Relaxed point defects in Bi2O3 (P21/c)

Each is one defect in a periodic cell, named by the atoms that it adds and removes. Nearby atoms may have rearranged, and its site needn't be the most stable one. Unless it was free, the lattice is the bulk crystal's, which may come from another functional.

O in place of one Bi atom (Bi23O37, charge -5), loosely relaxed in r2SCAN:
60
Lattice="5.8691 -8.2245 0.0065 2.9367 8.2245 -6.9164 2.9324 8.2245 6.9229" pbc="T T T"
Bi 5.493 5.552 -5.975
O 6.894 1.601 -5.522
Bi 8.037 -0.333 -5.394
O 3.518 5.729 -4.89
Bi 8.376 3.6 -4.77
Bi 4.972 1.517 -4.374
O 6.391 4.431 -4.32
O 5.812 -0.256 -3.526
O 5.832 7.535 -3.472
O 8.736 0.061 -3.282
O 9.765 4.148 -2.792
O 7.592 2.695 -2.72
O 2.4 3.639 -2.554
Bi 3.994 6.645 -2.623
Bi 6.4 -3.795 -1.896
O 5.095 2.353 -1.898
Bi 6.297 4.172 -1.91
O 5.823 10.573 -1.896
Bi 6.761 8.455 -1.77
Bi 6.851 0.289 -1.605
O 7.898 6.351 -1.487
O 7.698 -1.748 -1.327
Bi 9.533 2.676 -1.308
O 4.872 -0.493 -0.909
O 10.735 7.664 -0.913
O 4.856 7.796 -0.881
Bi 3.306 2.536 -0.678
O 4.288 4.367 -0.075
O 4.378 -3.961 -0.038
O 7.5 3.816 -0.03
O 10.28 4.356 -0.03
O 1.499 3.961 0.096
O 7.512 12.054 0.117
O 0.93 0.558 0.738
Bi 8.385 5.619 0.747
O 6.994 0.221 0.901
Bi 2.277 5.788 0.885
O 6.921 8.734 0.856
O 4.398 1.858 1.233
Bi 4.908 -0.207 1.511
Bi 5.044 7.898 1.468
O 4.004 9.914 1.481
O 6.408 5.905 1.803
O 6.196 -2.427 1.934
Bi 5.349 3.87 1.884
Bi 5.276 11.942 1.92
Bi 7.893 1.494 2.457
O 9.253 4.514 2.56
O 3.525 4.704 2.606
O 2.866 7.991 3.302
O 5.859 0.281 3.477
O 6.004 8.479 3.484
Bi 6.81 -1.613 4.251
O 5.551 3.793 4.339
Bi 6.816 6.713 4.363
O 8.34 2.402 4.926
Bi 3.528 4.426 4.9
Bi 3.79 8.561 5.428
O 4.924 6.595 5.484
Bi 6.361 2.581 6.024

O in place of one Bi atom (Bi23O37, charge +2, atomic moments summing to 0.9 μB), loosely relaxed in r2SCAN:
60
Lattice="5.8691 -8.2245 0.0065 2.9367 8.2245 -6.9164 2.9324 8.2245 6.9229" pbc="T T T"
Bi 5.394 5.554 -5.989
O 4.014 8.677 -5.805
O 6.87 1.638 -5.547
Bi 7.761 -0.379 -5.198
Bi 8.365 3.704 -4.978
O 3.422 5.745 -4.943
O 4.857 9.098 -4.762
Bi 4.901 1.597 -4.363
O 6.361 4.423 -4.294
O 5.475 8.06 -4.167
O 5.835 -0.169 -3.572
O 8.61 0.072 -3.257
O 8.365 3.674 -2.469
O 2.512 3.752 -2.517
Bi 3.705 6.592 -2.472
Bi 9.696 6.663 -2.399
O 5.342 2.475 -2.08
Bi 6.434 4.423 -2.021
Bi 6.41 -3.815 -1.837
O 5.538 10.647 -1.768
Bi 6.785 0.372 -1.541
O 7.788 6.543 -1.383
Bi 6.677 8.64 -1.392
O 7.711 -1.698 -1.348
O 4.758 7.838 -0.984
Bi 9.444 2.474 -0.934
O 4.876 -0.386 -0.834
Bi 3.481 2.663 -0.823
O 10.784 7.807 -0.814
O 4.305 4.498 -0.056
O 4.423 -4.001 -0.011
O 10.006 4.331 0.007
O 7.548 12.036 -0.02
O 1.515 3.934 0.132
O 7.088 3.793 0.495
O 6.8 8.724 0.792
O 7.132 0.172 0.937
Bi 8.248 5.532 0.951
Bi 2.288 5.767 0.951
O 4.805 2.013 1.281
O 3.957 9.927 1.46
Bi 5.133 -0.234 1.556
Bi 4.886 7.947 1.612
Bi 5.252 3.957 1.845
O 6.178 -2.42 2.016
Bi 5.266 12.023 1.956
O 6.253 5.794 2.158
Bi 7.848 1.539 2.555
O 3.374 4.59 2.578
O 9.293 4.604 2.674
O 3.022 8.053 3.385
O 5.994 8.502 3.482
O 6.064 0.224 3.573
O 5.481 3.607 4.055
Bi 6.832 6.722 4.412
Bi 3.616 4.394 4.908
O 8.435 2.361 4.957
Bi 3.837 8.538 5.322
O 4.9 6.524 5.428
Bi 6.48 2.471 6.065

O in place of one Bi atom (Bi23O37, charge -2, atomic moments summing to 0.9 μB), loosely relaxed in r2SCAN:
60
Lattice="5.8691 -8.2245 0.0065 2.9367 8.2245 -6.9164 2.9324 8.2245 6.9229" pbc="T T T"
Bi 5.446 5.544 -5.931
O 6.865 1.611 -5.469
Bi 8.002 -0.346 -5.345
Bi 8.371 3.622 -5.004
O 3.474 5.721 -4.869
Bi 4.965 1.653 -4.379
O 6.339 4.271 -4.369
O 5.782 6.996 -3.717
O 5.925 8.361 -3.689
O 5.717 -0.168 -3.522
O 8.682 0.037 -3.275
O 8.401 3.801 -2.582
O 2.429 3.855 -2.596
Bi 3.663 6.521 -2.43
O 5.403 2.547 -2.042
Bi 6.465 4.535 -1.979
Bi 6.351 -3.771 -1.878
O 5.487 10.727 -1.754
Bi 6.773 0.381 -1.587
O 7.768 6.663 -1.421
Bi 6.63 8.736 -1.426
O 7.571 -1.676 -1.324
O 4.778 7.814 -0.959
O 4.802 -0.298 -0.931
Bi 9.344 2.654 -0.908
O 10.646 7.815 -0.947
Bi 3.49 2.65 -0.836
O 4.295 4.492 -0.09
O 4.403 -3.99 -0.032
O 7.376 3.981 0.037
O 10.15 4.441 -0.036
O 1.512 3.929 0.064
O 7.465 12.059 0.083
O 0.91 0.494 0.753
O 6.764 8.831 0.809
O 6.974 0.29 0.852
Bi 8.292 5.743 0.867
Bi 2.281 5.732 0.974
O 4.457 1.938 1.1
Bi 4.915 -0.119 1.426
O 3.899 9.96 1.419
Bi 4.911 7.941 1.575
Bi 5.297 3.925 1.883
O 6.345 6.014 1.95
O 6.196 -2.519 1.965
Bi 5.23 12.028 1.97
Bi 7.805 1.505 2.512
O 9.203 4.611 2.584
O 3.398 4.651 2.628
O 8.687 -0.239 3.315
O 5.918 0.331 3.469
O 5.904 8.548 3.471
Bi 6.73 -1.459 4.332
Bi 6.781 6.796 4.334
O 5.453 3.747 4.374
O 8.325 2.42 4.913
Bi 3.544 4.508 5.024
O 4.853 6.583 5.482
Bi 3.787 8.594 5.476
Bi 6.373 2.552 5.995

Bi in place of one O atom (Bi25O35, charge +1), loosely relaxed in r2SCAN:
60
Lattice="5.8691 -8.2245 0.0065 2.9367 8.2245 -6.9164 2.9324 8.2245 6.9229" pbc="T T T"
Bi 5.289 5.615 -5.969
Bi 7.983 -0.255 -5.553
O 6.787 1.642 -5.596
Bi 8.11 3.76 -4.978
O 3.399 5.701 -4.81
Bi 4.9 1.432 -4.411
O 6.247 4.543 -4.296
O 5.548 8.383 -3.613
O 5.782 -0.311 -3.549
Bi 3.403 8.688 -2.968
O 2.497 3.823 -2.563
O 8.488 3.932 -2.552
Bi 3.711 5.944 -2.327
Bi 6.344 -3.868 -1.848
O 5.68 2.386 -1.795
Bi 6.597 4.59 -1.801
O 5.455 10.73 -1.772
Bi 6.685 8.532 -1.56
Bi 6.593 0.283 -1.417
O 7.886 6.58 -1.405
O 7.728 -1.929 -1.19
Bi 3.633 2.531 -0.997
O 4.727 -0.45 -0.829
Bi 9.336 2.767 -0.814
O 5.079 7.351 -0.843
O 4.303 -3.94 -0.08
O 4.316 4.37 -0.109
O 10.209 4.594 0.057
O 7.401 12.092 0.059
O 1.575 3.692 0.175
O 7.416 4.051 0.194
O 1.066 0.637 0.65
O 6.79 0.349 0.84
O 6.858 8.677 0.84
Bi 2.328 5.58 0.961
Bi 8.354 5.783 1.049
O 4.098 1.714 1.17
O 3.908 9.869 1.379
Bi 4.95 7.832 1.467
Bi 4.911 -0.4 1.577
O 6.167 -2.456 1.873
Bi 5.402 3.831 1.886
Bi 5.254 11.993 1.924
Bi 2.185 2.042 2.062
O 6.258 5.853 2.071
Bi 7.849 1.485 2.501
O 3.337 4.255 2.561
O 9.214 4.528 2.669
O 2.839 7.941 3.274
O 5.901 0.222 3.497
O 5.951 8.414 3.476
O 5.461 3.804 4.312
Bi 6.833 -1.528 4.364
Bi 6.731 6.618 4.352
O 8.293 2.381 4.847
Bi 3.513 4.464 4.998
Bi 3.884 8.606 5.253
O 4.823 6.576 5.445
O 7.846 -0.38 5.924
Bi 6.322 2.558 5.956

Bi in place of one O atom (Bi25O35, charge +3), loosely relaxed in r2SCAN:
60
Lattice="5.8691 -8.2245 0.0065 2.9367 8.2245 -6.9164 2.9324 8.2245 6.9229" pbc="T T T"
Bi 5.285 5.552 -5.883
Bi 7.744 -0.366 -5.717
O 6.735 1.568 -5.662
O 3.731 8.753 -5.39
Bi 8.187 3.728 -5.048
O 3.35 5.538 -4.754
Bi 4.91 1.493 -4.415
O 6.252 4.391 -4.302
O 5.836 8.446 -3.594
O 5.775 -0.246 -3.527
Bi 3.728 8.424 -3.049
O 2.436 3.717 -2.559
O 8.523 3.922 -2.582
Bi 3.646 5.638 -2.461
O 5.552 10.859 -2.112
Bi 6.292 -3.872 -1.852
Bi 6.575 4.476 -1.862
O 5.6 2.37 -1.795
O 7.789 6.571 -1.462
Bi 6.813 8.586 -1.517
Bi 6.641 0.33 -1.438
O 7.761 -1.907 -1.332
Bi 9.415 2.729 -0.963
O 4.876 7.81 -1.046
O 4.747 -0.356 -0.855
O 10.8 7.785 -0.923
Bi 3.593 2.485 -0.85
O 4.305 -3.9 -0.066
O 4.279 4.385 -0.094
O 10.271 4.459 -0.011
O 7.399 12.088 0.032
O 1.488 3.789 0.149
O 7.479 3.877 0.105
O 6.817 0.303 0.854
Bi 2.295 5.653 0.879
O 6.818 8.71 0.869
Bi 8.327 5.63 1.004
O 4.143 1.798 1.323
Bi 4.92 7.88 1.439
O 3.841 9.845 1.354
Bi 4.874 -0.344 1.578
Bi 5.434 3.902 1.897
Bi 5.192 11.833 1.895
O 6.179 -2.469 1.982
O 6.32 5.892 1.974
Bi 7.799 1.499 2.477
Bi 2.376 2.319 2.506
O 3.394 4.418 2.562
O 9.164 4.396 2.61
O 2.881 7.99 3.356
O 5.915 0.206 3.498
O 5.815 8.445 3.497
Bi 6.738 -1.601 4.313
O 5.513 3.945 4.304
Bi 6.773 6.707 4.356
O 8.307 2.368 4.865
Bi 3.589 4.647 5.034
Bi 3.883 8.598 5.169
O 4.878 6.636 5.512
Bi 6.31 2.624 5.914

Bi in place of one O atom (Bi25O35, charge +5), loosely relaxed in r2SCAN:
60
Lattice="5.8691 -8.2245 0.0065 2.9367 8.2245 -6.9164 2.9324 8.2245 6.9229" pbc="T T T"
Bi 5.794 5.255 -6.137
O 6.679 1.597 -5.543
Bi 7.084 -0.42 -5.181
Bi 4.32 7.818 -5.188
Bi 8.353 3.515 -5.03
O 3.856 5.798 -4.941
Bi 4.771 1.771 -4.382
O 6.353 4.104 -4.418
O 8.704 -0.11 -3.68
O 5.748 8.145 -3.677
O 5.695 -0.067 -3.562
O 8.439 3.625 -2.649
O 2.518 3.918 -2.564
Bi 3.684 6.355 -2.208
Bi 6.502 4.371 -2.077
O 5.414 2.451 -2.046
O 5.613 10.737 -2.041
Bi 6.339 -3.783 -1.891
Bi 6.687 0.45 -1.393
O 7.812 6.532 -1.408
Bi 6.657 8.479 -1.441
O 7.667 -1.668 -1.245
Bi 9.377 2.623 -0.917
Bi 3.44 2.741 -0.928
O 4.732 7.744 -0.876
O 4.82 -0.346 -0.847
O 10.742 7.86 -0.812
O 4.293 4.553 -0.163
O 4.464 -4.222 -0.137
O 10.167 4.43 -0.106
O 7.389 3.713 -0.03
O 7.546 11.928 -0.009
O 1.538 3.867 0.085
Bi 8.13 5.545 0.775
O 6.82 8.73 0.849
O 6.941 0.338 0.879
Bi 2.214 5.715 0.969
O 4.147 1.829 1.539
O 3.999 10.103 1.506
Bi 5.005 -0.29 1.634
Bi 4.929 7.952 1.573
O 6.093 -2.592 1.914
Bi 5.369 3.921 1.851
Bi 5.166 12.072 1.909
O 6.217 5.957 1.967
Bi 7.857 1.608 2.503
O 3.305 4.355 2.603
O 9.228 4.718 2.608
Bi 2.453 2.322 2.75
O 2.912 8.066 3.367
O 6.01 0.28 3.561
O 5.859 8.58 3.562
O 5.529 3.804 4.274
Bi 6.795 6.813 4.356
Bi 6.82 -1.482 4.488
O 8.403 2.391 4.75
Bi 3.685 4.609 5.106
Bi 3.81 8.61 5.22
O 4.891 6.616 5.504
Bi 6.379 2.378 5.776

Bi in place of one O atom (Bi25O35, charge -1), loosely relaxed in r2SCAN:
60
Lattice="5.8691 -8.2245 0.0065 2.9367 8.2245 -6.9164 2.9324 8.2245 6.9229" pbc="T T T"
Bi 5.439 5.395 -5.873
O 6.885 1.613 -5.475
Bi 7.837 -0.355 -5.367
Bi 8.34 3.655 -4.987
O 3.519 5.582 -4.753
Bi 4.94 1.554 -4.347
O 6.385 4.311 -4.248
O 5.796 -0.238 -3.54
O 8.743 0.217 -3.362
O 5.81 8.15 -3.377
O 2.436 3.58 -2.532
O 8.446 3.754 -2.525
Bi 3.901 6.792 -2.529
O 5.508 2.444 -1.973
Bi 6.437 -3.77 -1.862
Bi 6.489 4.432 -1.88
O 5.503 10.649 -1.747
Bi 6.749 0.336 -1.556
Bi 6.849 8.586 -1.477
O 7.835 -1.68 -1.379
O 7.788 6.547 -1.382
O 4.792 -0.375 -0.895
Bi 9.346 2.593 -0.841
Bi 3.503 2.656 -0.834
O 4.904 7.845 -0.809
O 4.435 -4.056 -0.026
O 10.186 4.374 0.029
O 4.379 4.463 -0.001
O 7.442 3.844 0.13
O 1.608 3.869 0.122
O 7.43 11.969 0.101
Bi 1.653 0.256 0.601
O 6.758 0.358 0.78
Bi 8.35 5.662 0.918
O 6.913 8.692 0.903
Bi 2.387 5.698 0.96
O 3.854 9.861 1.438
Bi 4.858 -0.348 1.537
Bi 5.019 7.874 1.468
O 4.247 1.822 1.68
O 6.218 -2.495 1.909
Bi 5.367 3.89 1.969
O 6.376 5.93 2.015
Bi 5.275 11.944 2.007
Bi 7.71 1.427 2.383
O 3.354 4.457 2.635
O 9.311 4.621 2.674
Bi 2.336 1.939 2.792
O 8.432 -0.51 2.968
O 5.845 0.178 3.501
O 6.034 8.531 3.504
Bi 6.769 -1.578 4.329
Bi 6.828 6.708 4.318
O 5.439 3.698 4.386
O 8.294 2.522 4.756
Bi 3.779 8.605 4.767
O 4.741 6.537 4.976
Bi 3.57 4.503 5.094
O 7.749 -0.324 5.786
Bi 6.47 2.469 5.948

Bi in place of one O atom (Bi25O35, charge -3), loosely relaxed in r2SCAN:
60
Lattice="5.8691 -8.2245 0.0065 2.9367 8.2245 -6.9164 2.9324 8.2245 6.9229" pbc="T T T"
Bi 5.532 5.5 -5.657
O 6.881 1.524 -5.483
Bi 7.901 -0.425 -5.333
Bi 8.483 3.556 -5.015
O 3.527 5.601 -4.726
Bi 4.959 1.587 -4.42
O 6.311 4.093 -4.244
O 5.761 -0.224 -3.547
O 5.836 6.947 -3.323
O 8.667 -0.02 -3.238
O 2.368 3.632 -2.575
O 8.475 3.828 -2.545
Bi 3.799 6.484 -2.478
O 5.531 2.478 -2.008
Bi 6.498 4.508 -2.013
Bi 6.661 8.381 -1.87
Bi 6.336 -3.827 -1.844
Bi 6.803 0.294 -1.607
O 5.399 10.722 -1.581
O 7.923 6.547 -1.352
O 7.467 -1.792 -1.307
O 4.77 -0.299 -0.942
Bi 3.615 2.601 -0.876
O 4.747 7.781 -0.904
Bi 9.269 2.678 -0.799
O 4.429 -4.087 -0.081
O 4.366 4.484 -0.085
O 10.137 4.475 0.038
O 1.534 3.911 0.117
O 7.392 3.971 0.154
O 7.484 12.124 0.162
O 6.952 0.154 0.806
O 6.891 8.788 0.796
Bi 1.722 0.482 0.942
Bi 2.283 5.778 0.896
Bi 8.363 5.771 0.873
O 4.6 1.919 1.132
Bi 4.896 -0.234 1.386
Bi 5.032 7.953 1.394
O 3.84 9.973 1.475
Bi 5.424 3.993 1.832
O 6.2 -2.52 1.927
O 6.345 6.059 1.941
Bi 5.218 11.958 2.044
Bi 7.7 1.457 2.416
O 3.442 4.608 2.571
O 9.254 4.657 2.654
Bi 2.524 2.389 3.012
O 8.539 -0.371 3.11
O 5.846 0.171 3.487
O 5.973 8.533 3.481
Bi 6.807 -1.597 4.295
Bi 6.828 6.757 4.29
O 5.445 3.776 4.429
O 8.175 2.343 4.741
Bi 3.784 8.62 4.972
Bi 3.648 4.638 5.23
O 4.812 6.581 5.198
O 7.862 -0.509 5.881
Bi 6.332 2.499 5.979

Bi in place of one O atom (Bi25O35, charge +2, atomic moments summing to 0.8 μB), loosely relaxed in r2SCAN:
60
Lattice="5.8691 -8.2245 0.0065 2.9367 8.2245 -6.9164 2.9324 8.2245 6.9229" pbc="T T T"
Bi 5.282 5.594 -5.963
Bi 7.99 -0.24 -5.613
O 6.803 1.613 -5.587
Bi 8.138 3.79 -4.978
O 3.37 5.62 -4.775
Bi 4.916 1.439 -4.405
O 6.256 4.535 -4.288
O 5.667 8.407 -3.618
O 5.772 -0.306 -3.531
Bi 3.598 8.518 -2.835
O 2.458 3.754 -2.58
O 8.502 3.959 -2.551
Bi 3.657 5.714 -2.472
Bi 6.316 -3.879 -1.854
O 5.453 10.767 -1.877
O 5.682 2.369 -1.785
Bi 6.585 4.579 -1.804
Bi 6.762 8.623 -1.554
Bi 6.611 0.281 -1.427
O 7.812 6.6 -1.409
O 7.738 -1.973 -1.275
O 4.924 7.704 -0.982
Bi 3.641 2.482 -0.946
Bi 9.338 2.778 -0.867
O 10.786 7.802 -0.909
O 4.727 -0.42 -0.841
O 4.293 -3.894 -0.058
O 4.323 4.357 -0.113
O 10.218 4.55 0.035
O 7.387 12.089 0.045
O 1.567 3.701 0.18
O 7.444 4.025 0.174
O 1.054 0.674 0.734
O 6.788 0.342 0.846
O 6.851 8.693 0.842
Bi 2.343 5.588 0.915
Bi 8.352 5.755 1.062
O 4.082 1.728 1.2
O 3.88 9.864 1.404
Bi 4.938 7.879 1.469
Bi 4.9 -0.395 1.577
O 6.201 -2.446 1.926
Bi 5.414 3.844 1.883
Bi 5.213 11.9 1.889
O 6.29 5.857 2.031
Bi 2.201 2.095 2.155
Bi 7.815 1.472 2.528
O 3.357 4.296 2.545
O 9.196 4.477 2.656
O 8.699 -0.285 3.344
O 5.893 0.219 3.509
O 5.912 8.422 3.465
O 5.472 3.829 4.312
Bi 6.788 -1.548 4.369
Bi 6.736 6.642 4.354
O 8.28 2.361 4.868
Bi 3.521 4.505 4.978
Bi 3.886 8.605 5.266
O 4.84 6.591 5.476
Bi 6.318 2.6 5.966

Bi in place of one O atom (Bi25O35, charge +4, atomic moments summing to 0.8 μB), loosely relaxed in r2SCAN:
60
Lattice="5.8691 -8.2245 0.0065 2.9367 8.2245 -6.9164 2.9324 8.2245 6.9229" pbc="T T T"
Bi 5.256 5.581 -5.871
Bi 7.703 -0.309 -5.686
O 6.715 1.62 -5.675
O 3.672 8.819 -5.241
Bi 8.169 3.738 -5.078
O 3.335 5.583 -4.68
Bi 4.888 1.52 -4.419
O 6.243 4.421 -4.314
O 5.861 8.451 -3.584
O 5.791 -0.214 -3.55
Bi 3.826 8.328 -2.966
O 8.513 3.856 -2.604
O 2.436 3.617 -2.539
Bi 3.652 5.416 -2.358
O 5.515 10.836 -2.119
Bi 6.271 -3.887 -1.851
Bi 6.613 4.492 -1.882
O 5.598 2.372 -1.8
Bi 6.639 0.354 -1.466
O 7.818 6.563 -1.464
Bi 6.87 8.585 -1.509
O 7.812 -1.906 -1.416
O 4.948 7.758 -1.041
O 4.737 -0.318 -0.868
Bi 9.403 2.714 -0.942
O 10.804 7.805 -0.911
Bi 3.617 2.378 -0.834
O 4.233 4.359 -0.178
O 4.289 -3.868 -0.095
O 10.254 4.447 -0.03
O 7.377 12.114 0.032
O 7.488 3.885 0.091
O 1.459 3.806 0.159
O 6.826 0.305 0.842
Bi 2.278 5.665 0.884
O 6.831 8.712 0.866
Bi 8.325 5.641 1.01
O 3.856 9.869 1.346
O 4.15 1.808 1.352
Bi 4.933 7.887 1.445
Bi 4.905 -0.361 1.583
Bi 5.426 3.915 1.902
Bi 5.188 11.851 1.876
O 6.177 -2.448 1.983
O 6.317 5.904 1.974
Bi 7.798 1.507 2.467
Bi 2.367 2.325 2.484
O 3.376 4.432 2.523
O 9.167 4.4 2.614
O 2.883 8 3.344
O 5.936 0.213 3.5
O 5.826 8.458 3.496
Bi 6.776 -1.579 4.323
O 5.488 3.933 4.269
Bi 6.767 6.715 4.361
O 8.295 2.369 4.855
Bi 3.575 4.642 5.03
Bi 3.877 8.6 5.157
O 4.859 6.631 5.481
Bi 6.301 2.641 5.907

Bi in place of one O atom (Bi25O35, charge -2, atomic moments summing to 0.7 μB), loosely relaxed in r2SCAN:
60
Lattice="5.8691 -8.2245 0.0065 2.9367 8.2245 -6.9164 2.9324 8.2245 6.9229" pbc="T T T"
Bi 5.496 5.505 -5.689
O 6.893 1.544 -5.475
Bi 7.868 -0.425 -5.297
Bi 8.418 3.569 -5.059
O 3.53 5.599 -4.718
Bi 4.953 1.585 -4.417
O 6.35 4.115 -4.284
O 5.765 -0.215 -3.546
O 5.837 6.984 -3.282
O 8.655 -0.027 -3.225
O 2.38 3.625 -2.571
O 8.5 3.812 -2.56
Bi 3.813 6.492 -2.476
O 5.506 2.492 -2.031
Bi 6.522 4.492 -2.011
Bi 6.342 -3.825 -1.863
Bi 6.672 8.332 -1.747
O 5.416 10.779 -1.673
Bi 6.802 0.303 -1.6
O 7.453 -1.787 -1.294
O 7.935 6.543 -1.32
O 4.764 -0.273 -0.929
Bi 3.584 2.627 -0.89
O 4.736 7.781 -0.864
Bi 9.312 2.665 -0.839
O 4.431 -4.116 -0.055
O 4.376 4.492 -0.092
O 10.149 4.459 0.041
O 1.548 3.906 0.092
O 7.393 3.961 0.131
O 7.479 12.118 0.145
O 6.929 0.193 0.809
O 6.868 8.777 0.788
Bi 1.678 0.49 0.927
Bi 8.381 5.745 0.887
Bi 2.272 5.773 0.874
O 4.493 1.906 1.261
Bi 4.917 -0.294 1.404
Bi 5.003 7.955 1.434
O 3.845 9.971 1.489
Bi 5.446 4.036 1.813
O 6.174 -2.509 1.883
O 6.349 6.062 1.952
Bi 5.227 11.938 2.029
Bi 7.696 1.484 2.417
O 3.415 4.574 2.572
O 9.266 4.626 2.659
Bi 2.76 2.27 2.916
O 8.53 -0.354 3.113
O 5.84 0.176 3.488
O 5.981 8.55 3.485
Bi 6.816 -1.575 4.297
Bi 6.829 6.776 4.316
O 5.434 3.769 4.414
O 8.165 2.347 4.74
Bi 3.777 8.63 4.961
Bi 3.631 4.641 5.209
O 4.823 6.603 5.228
O 7.857 -0.495 5.881
Bi 6.317 2.485 5.958
